Relaxed structures: Pm-3m FeRh(110) on Fm-3m Xe(110)

2 cells of FeRh(110) on 1 of Xe(110), with [1-10] along [1-10]; the film is strained by +2.5% and +2.5% in the plane and −2.8% along its normal. The learned potential PET-MAD placed the film on the substrate, for up to three pairs of terminations. DFT then relaxed up to 6 Å on each side of the interface, with the rest of the substrate held and the rest of the film rigid, and the same atoms of each slab alone.

The interface (12 Fe, 12 Rh and 9 Xe atoms), relaxed in r2SCAN+rVV10:
33
Lattice="4.3282 0 0 0 6.1209 0 0 0 44.8" pbc="T T F"
Xe 4.308 0.002 6.897
Xe 2.14 3.061 9.154
Xe 4.302 6.117 11.365
Xe 2.164 3.061 13.587
Xe 0 0 15.751
Xe 2.164 3.061 17.915
Xe 4.306 6.049 20.094
Xe 2.178 3.029 22.313
Xe 0.004 0.047 24.285
Fe 4.274 3.024 27.568
Fe 4.275 6.084 27.552
Rh 2.111 1.5 27.712
Rh 2.111 4.546 27.712
Fe 2.112 3.023 29.638
Fe 2.111 6.083 29.636
Rh 4.275 1.492 29.668
Rh 4.275 4.554 29.668
Rh 2.111 1.492 31.735
Fe 4.275 3.023 31.726
Rh 2.111 4.553 31.735
Fe 4.275 6.083 31.726
Rh 4.277 1.492 33.796
Fe 2.112 3.023 33.796
Rh 4.277 4.553 33.796
Fe 2.112 6.083 33.796
Rh 2.112 1.492 35.847
Fe 4.277 3.023 35.847
Rh 2.112 4.553 35.847
Fe 4.277 6.083 35.847
Rh 4.277 1.492 37.898
Fe 2.112 3.023 37.898
Rh 4.277 4.553 37.898
Fe 2.112 6.083 37.898

The slab of Fm-3m Xe(110) alone (9 Xe atoms), relaxed in r2SCAN+rVV10:
9
Lattice="4.3282 0 0 0 6.1209 0 0 0 30.72" pbc="T T F"
Xe 4.308 0.002 6.518
Xe 2.14 3.061 8.775
Xe 4.302 6.117 10.985
Xe 2.164 3.061 13.207
Xe 0 0 15.372
Xe 2.164 3.061 17.536
Xe 4.326 0 19.752
Xe 2.163 3.06 21.959
Xe 0.004 0.003 24.202

The strained slab of Pm-3m FeRh(110) alone (12 Fe and 12 Rh atoms), relaxed in r2SCAN+rVV10:
24
Lattice="4.3282 0 0 0 6.1209 0 0 0 24" pbc="T T F"
Fe 4.295 3.017 6.797
Fe 4.295 6.077 6.797
Rh 2.131 1.486 6.94
Rh 2.131 4.547 6.94
Rh 4.295 1.486 8.908
Fe 2.131 3.016 8.862
Rh 4.295 4.546 8.908
Fe 2.131 6.077 8.862
Rh 2.131 1.486 10.962
Fe 4.295 3.016 10.964
Rh 2.131 4.547 10.962
Fe 4.295 6.077 10.964
Rh 4.294 1.486 13.025
Fe 2.13 3.016 13.025
Rh 4.294 4.546 13.025
Fe 2.13 6.077 13.025
Rh 2.13 1.486 15.077
Fe 4.294 3.016 15.077
Rh 2.13 4.546 15.077
Fe 4.294 6.077 15.077
Rh 4.294 1.486 17.128
Fe 2.13 3.016 17.128
Rh 4.294 4.546 17.128
Fe 2.13 6.077 17.128
